Relaxed structures: Fm-3m Co(111) on P63/mmc Nb2GaC(0001)

7 cells of Co(111) on 4 of Nb2GaC(0001), with [12-3] along [11-20]; the film is strained by −4.6% and −4.6% in the plane and +5.0% along its normal. The learned potential PET-MAD placed the film on the substrate, for up to three pairs of terminations. DFT then relaxed up to 6 Å on each side of the interface, with the rest of the substrate held and the rest of the film rigid, and the same atoms of each slab alone.

The interface (C8Co42Ga8Nb16), relaxed in r2SCAN+rVV10:
74
Lattice="6.2523 0 0 -3.1261 5.4146 0 0 0 38.4" pbc="T T F"
Ga 0.003 1.801 7.125
Ga 3.129 1.801 7.125
Ga -1.56 4.508 7.125
Ga 1.566 4.508 7.125
Nb 1.561 0.902 9.226
Nb 4.687 0.902 9.226
Nb -0.002 3.61 9.226
Nb 3.124 3.61 9.226
C 3.123 0 10.451
C 6.249 0 10.451
C 1.56 2.707 10.451
C 4.686 2.707 10.451
Nb -0.003 1.805 11.676
Nb 3.124 1.805 11.676
Nb -1.566 4.512 11.676
Nb 1.56 4.512 11.676
Ga 1.563 0.902 13.838
Ga 4.689 0.902 13.838
Ga 0 3.61 13.838
Ga 3.126 3.61 13.838
Nb -0.005 1.806 16.004
Nb 3.121 1.807 15.991
Nb -1.568 4.511 15.992
Nb 1.561 4.513 15.992
C 3.123 0.001 17.212
C 6.241 0.005 17.231
C -1.556 2.713 17.233
C 1.56 2.697 17.231
Nb 3.126 3.609 18.427
Nb 1.57 0.878 18.455
Nb 4.663 0.904 18.455
Nb 0.017 3.629 18.457
Co 3.129 0.013 20.703
Co 3.577 2.295 20.674
Co 1.759 3.904 20.672
Co -2.195 4.67 20.669
Co 5.422 0.771 20.846
Co 1.332 1.62 20.844
Co -0.486 3.069 20.852
Co 3.129 3.626 22.708
Co 2.686 1.298 22.812
Co -0.887 4.409 22.812
Co 1.333 5.174 22.812
Co 0.463 0.529 22.881
Co 4.904 2.069 22.882
Co 0.892 2.867 22.879
Co 1.788 0.273 24.896
Co 4.017 1.043 24.896
Co -0.001 1.82 24.905
Co 2.24 2.593 24.875
Co -1.792 3.373 24.876
Co 0.443 4.142 24.895
Co 2.674 4.907 24.875
Co 3.121 0.014 26.954
Co 5.354 0.788 26.954
Co 1.335 1.561 26.954
Co 3.568 2.335 26.954
Co -0.452 3.108 26.954
Co 1.781 3.882 26.954
Co -2.238 4.655 26.954
Co 0.442 0.53 29.078
Co 2.674 1.304 29.078
Co 4.907 2.077 29.078
Co 0.888 2.851 29.078
Co 3.121 3.624 29.078
Co -0.898 4.398 29.078
Co 1.335 5.171 29.078
Co 1.781 0.272 31.202
Co 4.014 1.046 31.202
Co -0.005 1.819 31.202
Co 2.228 2.593 31.202
Co -1.792 3.366 31.202
Co 0.441 4.14 31.202
Co 2.674 4.913 31.202

The strained slab of Fm-3m Co(111) alone (Co42), relaxed in r2SCAN+rVV10:
42
Lattice="6.2523 0 0 -3.1261 5.4146 0 0 0 24" pbc="T T F"
Co 3.126 0.023 6.877
Co 5.359 0.797 6.877
Co 1.339 1.57 6.877
Co 3.572 2.344 6.877
Co -0.447 3.117 6.877
Co 1.786 3.891 6.877
Co -2.233 4.664 6.877
Co 0.448 0.536 8.903
Co 2.681 1.31 8.903
Co 4.914 2.083 8.903
Co 0.894 2.857 8.903
Co 3.127 3.63 8.903
Co -0.892 4.404 8.903
Co 1.341 5.177 8.903
Co 1.786 0.273 10.991
Co 4.019 1.046 10.991
Co 0 1.82 10.991
Co 2.232 2.593 10.991
Co -1.787 3.367 10.991
Co 0.446 4.14 10.991
Co 2.679 4.914 10.991
Co 3.129 0.015 13.062
Co 5.361 0.788 13.062
Co 1.342 1.562 13.062
Co 3.575 2.336 13.062
Co -0.444 3.109 13.062
Co 1.789 3.883 13.062
Co -2.231 4.656 13.062
Co 0.449 0.531 15.186
Co 2.682 1.304 15.186
Co 4.915 2.078 15.186
Co 0.896 2.851 15.186
Co 3.129 3.625 15.186
Co -0.891 4.398 15.186
Co 1.342 5.172 15.186
Co 1.789 0.273 17.31
Co 4.022 1.046 17.31
Co 0.002 1.82 17.31
Co 2.235 2.593 17.31
Co -1.784 3.367 17.31
Co 0.449 4.14 17.31
Co 2.682 4.914 17.31
